Relaxed surfaces of Sc4Pd2In5 (Pbam)

Miller indices refer to the conventional cell with roughly a = 7.5 Å, b = 18.4 Å, c = 3.3 Å. A slab's termination, or an adsorbate's site, needn't be the most stable one. Unless it was free, the lattice is the bulk crystal's, which may come from another functional.

A (010) slab (10 In, 4 Pd and 8 Sc atoms), relaxed in r2SCAN with the first 10 atoms held:
22
Lattice="3.3418 0 0 0 7.5343 0 0 0 31.9923" pbc="T T F"
Sc 0 1.34 12.645
Pd 1.671 6.672 13.155
In 1.671 3.799 13.676
Sc 0 6.013 15.244
In 1.671 1.072 15.346
In 1.671 3.767 16.646
In 1.671 6.463 17.947
Sc 0 1.521 18.049
In 1.671 3.735 19.617
Pd 1.671 0.862 20.137
In 1.671 7.44 7.42
In 1.671 4.788 8.642
Sc 0 2.185 8.917
In 1.671 7.516 10.413
Pd 1.671 2.89 10.95
Sc 0 5.104 11.459
Sc 0 6.249 20.661
Sc 0 2.349 21.821
Pd 1.671 4.613 22.276
In 1.671 0.003 23.05
Sc 0 5.184 24.226
In 1.671 2.689 24.554

A (010) slab (20 In, 8 Pd and 16 Sc atoms), relaxed in r2SCAN:
44
Lattice="3.3418 0 0 0 15.0686 0 0 0 33.2927" pbc="T T F"
In 1.671 15.042 7.452
In 1.671 12.362 8.604
In 1.671 4.791 8.742
Sc 0 2.23 8.941
Sc 0 9.83 9.047
In 1.671 7.487 10.225
In 1.671 0.007 10.441
Pd 1.671 2.885 10.993
Pd 1.671 10.451 10.991
Sc 0 5.13 11.457
Sc 0 12.666 11.47
Sc 0 8.825 12.587
Sc 0 1.324 12.69
Pd 1.671 6.673 13.108
Pd 1.671 14.187 13.176
In 1.671 3.792 13.69
In 1.671 11.315 13.7
Sc 0 6.01 15.212
In 1.671 8.606 15.316
Sc 0 13.542 15.268
In 1.671 1.061 15.373
In 1.671 3.767 16.646
In 1.671 11.301 16.646
In 1.671 6.473 17.92
Sc 0 9.061 18.024
In 1.671 13.997 17.977
Sc 0 1.524 18.081
In 1.671 3.743 19.603
In 1.671 11.288 19.592
Pd 1.671 8.416 20.117
Pd 1.671 0.862 20.184
Sc 0 6.21 20.602
Sc 0 13.778 20.706
Sc 0 2.405 21.836
Sc 0 9.937 21.823
Pd 1.671 4.65 22.3
Pd 1.671 12.152 22.302
In 1.671 7.528 22.852
In 1.671 0.048 23.068
Sc 0 12.773 24.245
Sc 0 5.304 24.351
In 1.671 2.743 24.551
In 1.671 10.241 24.688
In 1.671 7.561 25.841

A (120) slab (20 In, 8 Pd and 16 Sc atoms), relaxed in r2SCAN with the first 19 atoms held:
44
Lattice="3.3418 0 0 0 23.7772 0 0 0 28.6692" pbc="T T F"
Sc 0 13.986 11.708
Sc 0 2.557 12.269
In 1.671 16.602 12.427
Sc 0 6.381 12.835
Pd 1.671 8.69 12.966
In 1.671 11.61 13.074
In 1.671 21.508 13.278
Sc 0 18.958 13.676
In 1.671 0.751 14.33
In 1.671 4.121 14.339
In 1.671 14.324 14.335
Sc 0 9.691 14.993
In 1.671 7.141 15.391
In 1.671 17.039 15.596
Pd 1.671 19.959 15.703
Sc 0 22.268 15.834
In 1.671 12.047 16.242
Sc 0 2.315 16.4
Sc 0 14.663 16.961
In 1.671 16.734 7.444
Sc 0 14.234 8.121
In 1.671 9.527 8.224
In 1.671 19.7 8.519
In 1.671 12.175 9.72
Pd 1.671 15.195 9.934
Sc 0 17.521 10.012
In 1.671 7.249 10.37
Sc 0 21.302 10.61
Sc 0 9.839 11.063
In 1.671 0.123 11.2
Pd 1.671 19.281 11.422
Pd 1.671 4.68 11.52
Pd 1.671 0.177 17.155
Pd 1.671 9.376 17.254
In 1.671 4.761 17.452
Sc 0 18.821 17.571
Sc 0 7.362 18.062
In 1.671 21.368 18.343
Sc 0 11.146 18.656
Pd 1.671 13.498 18.73
In 1.671 16.564 18.973
In 1.671 8.968 20.151
Sc 0 14.45 20.532
In 1.671 11.95 21.222

A (130) slab (30 In, 12 Pd and 24 Sc atoms), relaxed in r2SCAN:
66
Lattice="3.3418 0 0 0 29.1408 0 0 0 29.3543" pbc="T T F"
In 1.671 9.707 7.386
In 1.671 24.534 7.498
Sc 0 12.25 7.866
In 1.671 27.591 8.005
Sc 0 22.233 8.608
Pd 1.671 7.488 9.079
In 1.671 14.537 9.064
In 1.671 17.462 9.588
Sc 0 0.405 9.716
In 1.671 3.059 9.675
Pd 1.671 11.573 9.779
Sc 0 25.745 9.915
Sc 0 9.317 10.13
Pd 1.671 23.465 10.248
Sc 0 5.628 10.274
In 1.671 20.409 10.46
Pd 1.671 27.744 10.944
Sc 0 13.113 11.52
In 1.671 7.477 12.029
In 1.671 15.677 12.082
Sc 0 22.553 12.194
In 1.671 1.16 12.261
Sc 0 18.368 12.254
In 1.671 10.678 12.44
In 1.671 25.321 12.476
In 1.671 4.188 12.589
Sc 0 27.872 13.249
Pd 1.671 13.276 13.786
In 1.671 20.438 13.862
Sc 0 6.138 14.347
Pd 1.671 17.552 14.321
Sc 0 2.319 14.657
In 1.671 8.805 14.677
Sc 0 15.292 14.697
In 1.671 23.376 14.677
Pd 1.671 0.059 15.033
Sc 0 11.473 15.007
In 1.671 26.314 15.493
Pd 1.671 4.335 15.568
Sc 0 18.88 16.105
In 1.671 13.423 16.765
In 1.671 6.933 16.914
In 1.671 21.43 16.878
In 1.671 16.451 17.093
Sc 0 28.384 17.1
Sc 0 24.199 17.16
In 1.671 1.934 17.272
In 1.671 10.134 17.325
Sc 0 4.498 17.834
Pd 1.671 19.008 18.41
In 1.671 26.342 18.895
Sc 0 11.982 19.08
Pd 1.671 23.287 19.106
Sc 0 8.294 19.225
Sc 0 21.006 19.44
Pd 1.671 6.038 19.575
Sc 0 17.206 19.638
In 1.671 14.552 19.679
In 1.671 0.149 19.767
In 1.671 3.074 20.291
Pd 1.671 10.122 20.275
Sc 0 24.518 20.746
In 1.671 19.16 21.349
Sc 0 5.361 21.488
In 1.671 22.218 21.857
In 1.671 7.904 21.968

A (201) slab (50 In, 20 Pd and 40 Sc atoms), relaxed in r2SCAN:
110
Lattice="10.0716 0 0 0 18.3927 0 0 0 26.3219" pbc="T T F"
In 5.907 10.5 7.532
In 0.871 17.089 7.532
Pd 1.209 3.526 7.807
Pd 6.245 5.671 7.807
Sc 4.008 3.995 7.977
Sc 9.044 5.201 7.977
Sc 8.953 10.802 7.988
Sc 3.917 16.787 7.988
In 6.925 2.965 8.124
In 1.889 6.231 8.124
In 1.599 12.166 8.137
In 6.635 15.423 8.137
In 6.385 0.1 8.199
In 1.349 9.096 8.199
Sc 9.575 1.363 8.438
Sc 4.539 7.833 8.438
Sc 4.575 13.202 8.482
Sc 9.611 14.387 8.482
In 2.531 1.185 8.608
In 7.567 8.012 8.608
Pd 7.296 12.731 8.743
Pd 2.26 14.858 8.743
In 3.652 10.497 9.817
In 8.688 17.093 9.817
Pd 8.987 3.489 10.063
Pd 3.951 5.707 10.063
Sc 1.688 3.967 10.301
Sc 6.724 5.229 10.301
Sc 6.797 10.589 10.44
Sc 1.761 17 10.44
In 9.547 12.188 10.617
In 4.511 15.401 10.617
In 4.479 0.014 10.668
In 4.635 2.966 10.732
In 9.671 6.23 10.732
In 9.515 9.183 10.668
Sc 7.363 1.368 10.912
Sc 2.327 7.828 10.912
Sc 2.451 13.162 11.047
Sc 7.487 14.427 11.047
Pd 5.213 12.677 11.096
Pd 0.177 14.912 11.096
In 0.318 1.315 11.396
In 5.354 7.881 11.396
In 1.457 10.495 12.473
In 6.493 17.094 12.473
Pd 6.808 3.472 12.561
Pd 1.772 5.724 12.561
Sc 9.537 4.053 12.855
Sc 4.501 5.143 12.855
Sc 4.523 10.641 12.868
Sc 9.558 16.948 12.868
In 7.284 12.172 13.133
In 2.248 15.417 13.133
In 2.31 0 13.161
In 2.371 2.976 13.189
In 7.407 6.22 13.189
In 7.346 9.196 13.161
Sc 5.133 1.445 13.454
Sc 0.097 7.751 13.454
Sc 0.118 13.249 13.466
Sc 5.154 14.34 13.466
In 8.198 1.299 13.849
In 3.163 7.898 13.849
Pd 2.847 12.668 13.761
Pd 7.883 14.921 13.761
In 9.337 10.512 14.926
In 4.301 17.077 14.926
Pd 4.443 3.481 15.226
Pd 9.478 5.716 15.226
Sc 7.204 3.966 15.275
Sc 2.168 5.231 15.275
Sc 2.293 10.565 15.409
Sc 7.328 17.024 15.409
In 5.02 12.162 15.59
In 10.056 15.427 15.59
In 0.108 2.992 15.705
In 5.144 6.205 15.705
In 5.176 9.21 15.654
In 0.14 18.379 15.654
Sc 2.858 1.393 15.882
Sc 7.894 7.804 15.882
Sc 7.967 13.164 16.021
Sc 2.931 14.425 16.021
Pd 0.668 12.686 16.258
Pd 5.704 14.903 16.258
In 6.003 1.3 16.505
In 0.967 7.896 16.505
Pd 2.359 3.534 17.579
Pd 7.395 5.662 17.579
In 7.124 10.381 17.714
In 2.088 17.208 17.714
Sc 5.08 4.006 17.839
Sc 0.044 5.191 17.839
Sc 0.081 10.559 17.884
Sc 5.116 17.03 17.884
In 3.27 9.297 18.123
In 8.306 18.292 18.123
In 8.056 2.97 18.185
In 3.021 6.227 18.185
In 2.73 12.162 18.198
In 7.766 15.427 18.198
Sc 0.702 1.606 18.334
Sc 5.738 7.59 18.334
Sc 5.647 13.192 18.345
Sc 0.611 14.397 18.345
Pd 8.446 12.722 18.515
Pd 3.411 14.867 18.515
In 3.748 1.303 18.789
In 8.784 7.893 18.789
